Relaxed structures: C2/m CoGe(100) on Pna21 BeSiN2(120)

3 cells of CoGe(100) on 1 of BeSiN2(120), with [001] along [001]; the film is strained by +3.3% and −3.9% in the plane and +0.1% along its normal. The learned potential PET-MAD placed the film on the substrate, for up to three pairs of terminations. DFT then relaxed up to 6 Å on each side of the interface, with the rest of the substrate held and the rest of the film rigid, and the same atoms of each slab alone.

The interface (28 Be, 36 Co, 36 Ge, 56 N and 28 Si atoms), relaxed in r2SCAN+rVV10:
184
Lattice="4.6722 0 0 0 11.4767 0 0 0 46.08" pbc="T T F"
N 2.897 1.43 6.569
N 2.936 4.329 6.635
N 2.957 10.036 6.619
N 2.966 7.186 6.673
Si 4.487 1.385 6.823
Be 4.502 10.018 6.847
Si 4.552 4.295 6.868
Be 4.549 7.204 6.878
N 0.62 2.844 7.242
Be 2.34 2.821 7.235
Be 2.325 11.431 7.157
N 0.621 5.731 7.324
Si 2.375 8.664 7.343
Si 2.374 5.785 7.369
N 0.601 8.591 7.441
N 0.578 11.467 7.411
N 2.953 0.014 9.131
N 2.922 2.866 9.107
N 2.894 5.713 9.063
N 2.921 8.604 9.072
Si 4.659 8.601 9.097
Si 0 11.443 9.104
Be 4.64 2.84 9.215
Be 4.645 5.759 9.161
N 0.608 1.407 9.881
Si 2.364 1.423 9.893
N 0.593 4.286 9.915
Si 2.351 4.303 9.894
N 0.565 7.177 9.915
Be 2.347 7.19 9.9
N 0.582 10.028 9.892
Be 2.358 10.028 9.898
N 2.9 1.418 11.549
N 2.926 4.312 11.536
Be 0.002 1.436 11.557
Si 0.003 4.296 11.565
Si 0.003 7.165 11.564
N 2.926 7.198 11.565
Be 0.002 10.045 11.56
N 2.9 10.043 11.58
Si 2.339 0.006 12.385
N 0.564 2.884 12.401
Be 2.338 2.866 12.392
N 0.564 5.736 12.369
Be 2.338 5.733 12.39
N 0.59 8.581 12.384
Si 2.339 8.614 12.385
N 0.59 11.467 12.414
N 2.926 0.009 14.021
Si 0.003 2.862 14.049
N 2.926 2.894 14.05
Be 0.002 5.742 14.045
Be 0.002 8.61 14.042
N 2.9 8.591 14.034
Si 0.003 11.47 14.05
N 2.9 5.74 14.065
N 0.564 1.432 14.854
Be 2.338 1.43 14.875
N 0.59 4.277 14.869
Si 2.339 4.31 14.87
N 0.59 7.163 14.899
Si 2.339 7.179 14.87
Be 2.338 10.039 14.877
N 0.564 10.058 14.886
Be 0.002 1.438 16.53
Be 0.002 4.306 16.527
N 2.9 4.287 16.519
Si 0.003 7.166 16.535
N 2.926 7.182 16.506
Si 0.003 10.035 16.534
N 2.926 10.068 16.535
N 2.9 1.436 16.55
N 0.564 8.605 17.339
Si 2.339 0.006 17.355
N 0.59 2.86 17.384
Si 2.339 2.875 17.355
Be 2.338 5.735 17.362
N 0.564 5.754 17.37
Be 2.338 8.603 17.359
N 0.59 11.45 17.354
Be 4.67 0.001 19.004
Si 0.011 2.878 19.02
N 2.934 2.884 18.998
Si 0.014 5.723 19.028
N 2.936 5.745 19.032
N 2.897 8.599 19.024
Be 4.671 8.596 19.011
N 2.898 11.461 19.002
N 0.575 1.454 19.823
Be 2.343 1.455 19.83
N 0.586 4.3 19.84
N 0.597 7.145 19.817
Si 2.342 7.158 19.841
Si 2.318 10.037 19.798
Be 2.354 4.297 19.912
N 0.572 10.033 19.856
N 2.948 1.437 21.495
Si 0.021 1.456 21.462
Be 0.023 7.135 21.503
N 2.921 7.191 21.481
N 2.892 10.047 21.461
Si 4.647 10.002 21.505
Be 0.061 4.346 21.557
N 2.96 4.305 21.646
Be 2.255 0 22.109
Be 2.214 8.598 22.142
N 0.572 0.005 22.23
N 0.67 2.823 22.281
N 0.654 5.762 22.32
N 0.553 8.595 22.281
Si 2.371 5.81 22.45
Si 2.401 2.829 22.469
Ge 4.339 8.197 24.013
Ge 4.297 0.425 24.132
Co 0.792 2.506 24.335
Ge 4.11 4.334 24.25
Co 0.806 6.119 24.336
Co 3.067 2.403 24.648
Co 3.073 6.26 24.641
Co 3.083 10.04 24.854
Co 0.731 10.046 24.976
Ge 1.862 0.526 25.465
Ge 1.852 8.096 25.472
Ge 1.815 4.318 25.57
Ge 4.228 2.397 26.772
Ge 4.235 6.25 26.757
Co 1.85 2.374 26.887
Co 1.857 6.25 26.905
Ge 4.221 10.045 26.956
Co 1.911 10.053 27.062
Co 0.476 0.5 28.177
Co 0.488 4.314 28.152
Co 0.481 8.129 28.179
Ge 2.802 0.529 28.321
Ge 2.815 4.321 28.304
Ge 2.805 8.098 28.323
Ge 0.524 2.402 29.612
Ge 0.524 6.228 29.612
Ge 0.524 10.054 29.612
Co 1.664 0.486 30.415
Co 4.001 0.488 30.414
Co 1.664 4.312 30.415
Co 4.001 4.313 30.414
Co 1.664 8.138 30.415
Co 4.001 8.139 30.414
Ge 2.803 2.398 31.217
Ge 2.803 6.224 31.217
Ge 2.803 10.049 31.217
Ge 0.512 0.488 32.528
Ge 0.512 4.314 32.528
Ge 0.512 8.139 32.528
Co 2.838 0.489 32.646
Co 2.838 4.314 32.646
Co 2.838 8.14 32.646
Co 1.415 2.397 33.886
Co 1.415 6.222 33.886
Co 1.415 10.048 33.886
Ge 3.741 2.396 34.007
Ge 3.741 6.221 34.007
Ge 3.741 10.047 34.007
Ge 1.456 0.486 35.317
Ge 1.456 4.312 35.317
Ge 1.456 8.137 35.317
Co 0.269 2.397 36.107
Co 2.604 2.401 36.115
Co 0.269 6.223 36.107
Co 2.604 6.226 36.115
Co 0.269 10.049 36.107
Co 2.604 10.052 36.115
Ge 3.735 0.487 36.906
Ge 3.735 4.313 36.906
Ge 3.735 8.139 36.906
Ge 1.491 2.397 38.236
Ge 1.491 6.223 38.236
Ge 1.491 10.048 38.236
Co 3.838 2.4 38.347
Co 3.838 6.226 38.347
Co 3.838 10.051 38.347
Co 2.473 0.485 39.254
Co 2.473 4.311 39.254
Co 2.473 8.136 39.254
Ge 0.135 0.486 39.589
Ge 0.135 4.312 39.589
Ge 0.135 8.137 39.589

The slab of Pna21 BeSiN2(120) alone (28 Be, 56 N and 28 Si atoms), relaxed in r2SCAN+rVV10:
112
Lattice="4.6722 0 0 0 11.4767 0 0 0 28.8" pbc="T T F"
N 2.897 1.43 6.51
N 2.936 4.329 6.576
N 2.966 7.186 6.615
N 2.957 10.036 6.56
Si 4.487 1.385 6.765
Si 4.552 4.295 6.81
Be 4.549 7.204 6.819
Be 4.502 10.018 6.788
Be 2.325 11.431 7.098
N 0.62 2.844 7.184
Be 2.34 2.821 7.176
N 0.621 5.731 7.265
Si 2.374 5.785 7.31
Si 2.375 8.664 7.284
N 0.601 8.591 7.382
N 0.578 11.467 7.352
N 2.922 2.866 9.048
N 2.894 5.713 9.004
N 2.921 8.604 9.014
Si 4.659 8.601 9.038
Si 0 11.443 9.046
N 2.953 0.014 9.072
Be 4.645 5.759 9.103
Be 4.64 2.84 9.157
N 0.608 1.407 9.823
Si 2.364 1.423 9.834
Si 2.351 4.303 9.835
Be 2.347 7.19 9.841
N 0.582 10.028 9.833
Be 2.358 10.028 9.839
N 0.593 4.286 9.856
N 0.565 7.177 9.856
Be 0.002 1.436 11.499
N 2.9 1.418 11.49
Si 0.003 4.296 11.506
N 2.926 4.312 11.477
Si 0.003 7.165 11.505
N 2.926 7.198 11.506
Be 0.002 10.045 11.501
N 2.9 10.043 11.522
Si 2.339 0.006 12.326
N 0.564 2.884 12.342
Be 2.338 2.866 12.333
N 0.564 5.736 12.31
Be 2.338 5.733 12.331
N 0.59 8.581 12.326
Si 2.339 8.614 12.327
N 0.59 11.467 12.355
N 2.926 0.009 13.962
Si 0.003 2.862 13.99
N 2.926 2.894 13.991
Be 0.002 5.742 13.986
N 2.9 5.74 14.007
Be 0.002 8.61 13.984
N 2.9 8.591 13.975
Si 0.003 11.47 13.991
N 0.564 1.432 14.795
Be 2.338 1.43 14.816
N 0.59 4.277 14.811
Si 2.339 4.31 14.812
N 0.59 7.163 14.84
Si 2.339 7.179 14.811
Be 2.338 10.039 14.818
N 0.564 10.058 14.827
N 2.926 7.182 16.447
Be 0.002 1.438 16.471
N 2.9 1.436 16.491
Be 0.002 4.306 16.468
N 2.9 4.287 16.46
Si 0.003 7.166 16.476
Si 0.003 10.035 16.475
N 2.926 10.068 16.476
Si 2.339 0.006 17.296
N 0.59 2.86 17.325
Si 2.339 2.875 17.296
Be 2.338 5.735 17.303
N 0.564 5.754 17.312
N 0.564 8.605 17.28
Be 2.338 8.603 17.301
N 0.59 11.45 17.296
N 2.924 2.884 18.95
Si 0.014 2.87 18.972
Si 0.026 5.749 18.975
N 2.939 5.762 18.979
Be 0.021 8.619 18.977
N 2.916 8.62 18.976
Be 0.009 11.46 18.971
N 2.898 11.473 18.951
Be 2.307 1.415 19.72
Be 2.305 4.328 19.664
N 0.612 7.159 19.738
N 0.555 1.458 19.803
N 0.586 4.306 19.759
Si 2.334 7.202 19.767
N 0.58 10.047 19.797
Si 2.321 10.046 19.775
N 2.936 10.059 21.431
Si 0.037 1.39 21.502
N 2.954 1.441 21.53
N 2.917 7.182 21.462
Si 0.039 9.986 21.529
Be 0.008 4.347 21.638
N 2.959 4.327 21.614
Be 0.001 7.218 21.701
Si 2.214 2.879 21.993
Be 2.175 8.629 22.041
Be 2.219 11.449 22
Si 2.159 5.786 22.06
N 0.601 2.845 22.235
N 0.632 11.464 22.195
N 0.568 5.741 22.302
N 0.625 8.614 22.253

The strained slab of C2/m CoGe(100) alone (36 Co and 36 Ge atoms), relaxed in r2SCAN+rVV10:
72
Lattice="4.6722 0 0 0 11.4767 0 0 0 28.8" pbc="T T F"
Ge 4.281 0.491 6.631
Ge 4.281 4.316 6.631
Ge 4.281 8.142 6.631
Co 0.796 2.404 7.242
Co 0.796 6.229 7.242
Co 0.796 10.055 7.242
Co 3.161 2.404 7.304
Co 3.161 6.229 7.304
Co 3.161 10.055 7.304
Ge 1.944 0.491 7.986
Ge 1.944 4.316 7.986
Ge 1.944 8.142 7.985
Co 1.982 2.404 9.431
Ge 4.338 2.404 9.397
Co 1.982 6.23 9.431
Ge 4.338 6.229 9.397
Co 1.982 10.054 9.431
Ge 4.338 10.055 9.397
Co 0.587 0.492 10.732
Co 0.587 4.317 10.732
Co 0.586 8.143 10.732
Ge 2.904 0.49 10.856
Ge 2.904 4.316 10.856
Ge 2.904 8.142 10.856
Ge 0.627 2.405 12.168
Ge 0.627 6.23 12.168
Ge 0.627 10.056 12.168
Co 1.767 0.489 12.971
Co 4.104 0.49 12.97
Co 1.767 4.314 12.971
Co 4.104 4.315 12.97
Co 1.767 8.14 12.971
Co 4.104 8.141 12.97
Ge 2.906 2.4 13.773
Ge 2.906 6.226 13.773
Ge 2.906 10.052 13.773
Ge 0.615 0.49 15.084
Ge 0.615 4.316 15.084
Ge 0.615 8.141 15.084
Co 2.941 0.491 15.202
Co 2.941 4.316 15.202
Co 2.941 8.142 15.202
Co 1.519 2.399 16.441
Co 1.519 6.224 16.441
Co 1.519 10.05 16.441
Ge 3.845 2.398 16.563
Ge 3.845 6.223 16.563
Ge 3.845 10.049 16.563
Ge 1.559 0.488 17.873
Ge 1.559 4.314 17.873
Ge 1.559 8.139 17.873
Co 0.372 2.4 18.663
Co 2.708 2.403 18.67
Co 0.372 6.225 18.663
Co 2.708 6.228 18.67
Co 0.372 10.051 18.663
Co 2.708 10.054 18.67
Ge 3.838 0.489 19.462
Ge 3.838 4.315 19.462
Ge 3.838 8.141 19.462
Ge 1.594 2.399 20.792
Ge 1.594 6.225 20.792
Ge 1.594 10.05 20.792
Co 3.941 2.402 20.903
Co 3.941 6.228 20.903
Co 3.941 10.053 20.903
Co 2.576 0.487 21.81
Co 2.576 4.313 21.81
Co 2.576 8.138 21.81
Ge 0.239 0.488 22.144
Ge 0.239 4.314 22.144
Ge 0.239 8.14 22.144

The interface (28 Be, 36 Co, 36 Ge, 56 N and 28 Si atoms), relaxed in r2SCAN+rVV10:
184
Lattice="4.6722 0 0 0 11.4767 0 0 0 48" pbc="T T F"
N 2.897 1.43 7.429
N 2.936 4.329 7.494
N 2.966 7.186 7.533
N 2.957 10.036 7.479
Si 4.487 1.385 7.683
Si 4.552 4.295 7.728
Be 4.549 7.204 7.738
Be 4.502 10.018 7.706
Be 2.325 11.431 8.017
N 0.62 2.844 8.102
Be 2.34 2.821 8.095
N 0.621 5.731 8.184
Si 2.374 5.785 8.228
Si 2.375 8.664 8.203
N 0.601 8.591 8.301
N 0.578 11.467 8.27
N 2.894 5.713 9.923
N 2.921 8.604 9.932
N 2.953 0.014 9.991
N 2.922 2.866 9.966
Be 4.645 5.759 10.021
Si 4.659 8.601 9.956
Si 0 11.443 9.964
Be 4.64 2.84 10.075
N 0.608 1.407 10.741
Si 2.364 1.423 10.752
N 0.593 4.286 10.774
Si 2.351 4.303 10.754
N 0.565 7.177 10.774
Be 2.347 7.19 10.76
N 0.582 10.028 10.751
Be 2.358 10.028 10.758
Be 0.002 1.436 12.417
N 2.9 1.418 12.409
Si 0.003 4.296 12.424
N 2.926 4.312 12.395
Si 0.003 7.165 12.424
N 2.926 7.198 12.425
Be 0.002 10.045 12.42
N 2.9 10.043 12.44
Si 2.339 0.006 13.244
N 0.564 5.736 13.229
Be 2.338 5.733 13.249
N 0.59 8.581 13.244
Si 2.339 8.614 13.245
N 0.564 2.884 13.26
Be 2.338 2.866 13.252
N 0.59 11.467 13.273
N 2.926 0.009 14.88
Si 0.003 2.862 14.909
N 2.926 2.894 14.91
Be 0.002 5.742 14.905
N 2.9 5.74 14.925
Be 0.002 8.61 14.902
N 2.9 8.591 14.894
Si 0.003 11.47 14.909
N 0.564 1.432 15.714
Be 2.338 1.43 15.734
N 0.59 4.277 15.729
Si 2.339 4.31 15.73
Si 2.339 7.179 15.729
Be 2.338 10.039 15.737
N 0.564 10.058 15.745
N 0.59 7.163 15.758
Be 0.002 1.438 17.389
N 2.9 1.436 17.41
Be 0.002 4.306 17.387
N 2.9 4.287 17.378
Si 0.003 7.166 17.394
N 2.926 7.182 17.365
Si 0.003 10.035 17.394
N 2.926 10.068 17.395
Si 2.339 0.006 18.215
N 0.59 2.86 18.243
Si 2.339 2.875 18.214
Be 2.338 5.735 18.222
N 0.564 5.754 18.23
N 0.564 8.605 18.199
Be 2.338 8.603 18.219
N 0.59 11.45 18.214
Be 0.009 11.476 19.844
Si 0.002 2.878 19.875
N 2.925 2.887 19.858
Si 0.011 5.73 19.902
N 2.929 5.746 19.914
Be 0.009 8.588 19.864
N 2.908 8.581 19.891
N 2.908 11.46 19.855
Si 2.337 10.031 20.646
N 0.572 1.455 20.66
Be 2.333 1.451 20.676
N 0.563 4.296 20.712
N 0.593 7.151 20.716
Si 2.34 7.16 20.732
N 0.593 10.013 20.654
Be 2.33 4.288 20.766
Si 0.016 1.39 22.299
N 2.948 1.439 22.345
Si 0.029 10.045 22.301
N 2.948 10.051 22.298
Be 4.644 4.318 22.432
N 2.902 7.175 22.401
Be 4.66 7.196 22.438
N 2.9 4.279 22.515
Be 2.271 0.002 22.899
Be 2.277 8.637 23.023
N 0.651 11.466 22.997
N 0.593 2.793 23.144
N 0.571 5.749 23.171
N 0.613 8.688 23.168
Si 2.36 2.799 23.319
Si 2.32 5.759 23.313
Ge 0.362 9.407 24.997
Ge 0.286 2.222 25.075
Ge 0.261 5.837 25.055
Co 2.655 2.123 25.466
Co 2.653 5.884 25.541
Co 2.721 9.662 25.587
Co 4.012 0.184 26.267
Ge 1.659 0.114 26.383
Co 4.022 4.002 26.379
Co 4.032 7.708 26.365
Ge 1.667 3.986 26.489
Ge 1.677 7.776 26.507
Ge 3.967 2.05 27.838
Ge 3.93 9.698 27.786
Ge 3.986 5.867 27.91
Co 0.462 0.119 28.547
Co 2.8 0.143 28.527
Co 0.467 3.952 28.608
Co 2.801 3.955 28.578
Co 0.463 7.804 28.604
Co 2.807 7.774 28.583
Ge 1.661 2.034 29.379
Ge 1.667 5.872 29.406
Ge 1.667 9.708 29.374
Ge 3.954 0.133 30.697
Ge 3.954 3.959 30.697
Ge 3.954 7.784 30.697
Co 1.627 0.134 30.816
Co 1.627 3.959 30.816
Co 1.627 7.785 30.816
Co 3.05 2.042 32.055
Co 3.05 5.867 32.055
Co 3.05 9.693 32.055
Ge 0.724 2.041 32.177
Ge 0.724 5.866 32.177
Ge 0.724 9.692 32.177
Ge 3.018 0.135 33.486
Ge 3.018 3.96 33.486
Ge 3.018 7.786 33.486
Co 1.879 2.044 34.289
Co 4.214 2.046 34.288
Co 1.879 5.87 34.289
Co 4.214 5.871 34.288
Co 1.879 9.695 34.289
Co 4.214 9.697 34.288
Ge 0.739 0.13 35.092
Ge 0.739 3.956 35.092
Ge 0.739 7.782 35.092
Ge 2.997 2.041 36.393
Ge 2.997 5.866 36.393
Ge 2.997 9.692 36.393
Co 0.666 2.043 36.52
Co 0.666 5.869 36.52
Co 0.666 9.694 36.52
Co 2.055 0.131 37.697
Co 2.055 3.957 37.697
Co 2.055 7.782 37.697
Ge 4.402 0.13 37.824
Ge 4.402 3.955 37.824
Ge 4.402 7.781 37.824
Ge 1.98 2.044 39.194
Ge 1.98 5.869 39.194
Ge 1.98 9.695 39.194
Co 0.838 0.132 39.938
Co 3.204 0.13 39.877
Co 0.838 3.958 39.938
Co 3.204 3.955 39.877
Co 0.838 7.783 39.938
Co 3.204 7.781 39.877
Ge 4.327 2.044 40.606
Ge 4.327 5.87 40.606
Ge 4.327 9.695 40.606

The strained slab of C2/m CoGe(100) alone (36 Co and 36 Ge atoms), relaxed in r2SCAN+rVV10:
72
Lattice="4.6722 0 0 0 11.4767 0 0 0 28.8" pbc="T T F"
Ge 0.298 2.038 6.626
Ge 0.298 5.863 6.626
Ge 0.298 9.689 6.626
Co 2.634 2.038 7.055
Co 2.634 5.863 7.055
Co 2.634 9.689 7.055
Co 3.999 0.125 7.865
Co 3.999 3.95 7.865
Co 3.999 7.776 7.865
Ge 1.65 0.125 8.021
Ge 1.65 3.95 8.021
Ge 1.65 7.776 8.021
Ge 3.923 2.037 9.345
Ge 3.923 5.863 9.345
Ge 3.923 9.689 9.345
Co 0.435 0.125 10.128
Co 2.786 0.125 10.117
Co 0.435 3.95 10.128
Co 2.786 3.95 10.117
Co 0.435 7.776 10.128
Co 2.786 7.776 10.117
Ge 1.635 2.037 10.915
Ge 1.635 5.863 10.915
Ge 1.635 9.689 10.915
Ge 3.923 0.124 12.238
Ge 3.923 3.95 12.238
Ge 3.923 7.775 12.238
Co 1.597 0.125 12.356
Co 1.597 3.95 12.356
Co 1.597 7.776 12.356
Co 3.019 2.033 13.596
Co 3.019 5.858 13.596
Co 3.019 9.684 13.596
Ge 0.693 2.032 13.717
Ge 0.693 5.857 13.717
Ge 0.693 9.683 13.717
Ge 2.987 0.126 15.027
Ge 2.987 3.951 15.027
Ge 2.987 7.777 15.027
Co 1.848 2.035 15.83
Co 4.183 2.037 15.829
Co 1.848 5.861 15.83
Co 4.183 5.862 15.829
Co 1.848 9.687 15.83
Co 4.183 9.688 15.829
Ge 0.708 0.122 16.633
Ge 0.708 3.947 16.633
Ge 0.708 7.773 16.633
Ge 2.966 2.032 17.934
Ge 2.966 5.857 17.934
Ge 2.966 9.683 17.934
Co 0.635 2.034 18.06
Co 0.635 5.86 18.06
Co 0.635 9.685 18.06
Co 2.024 0.122 19.237
Co 2.024 3.948 19.237
Co 2.024 7.773 19.237
Ge 4.371 0.121 19.365
Ge 4.371 3.946 19.365
Ge 4.371 7.772 19.365
Ge 1.949 2.035 20.735
Ge 1.949 5.861 20.735
Ge 1.949 9.686 20.735
Co 3.173 0.121 21.418
Co 3.173 3.947 21.418
Co 3.173 7.772 21.418
Co 0.807 0.123 21.478
Co 0.807 3.949 21.478
Co 0.807 7.774 21.478
Ge 4.296 2.035 22.147
Ge 4.296 5.861 22.147
Ge 4.296 9.686 22.147
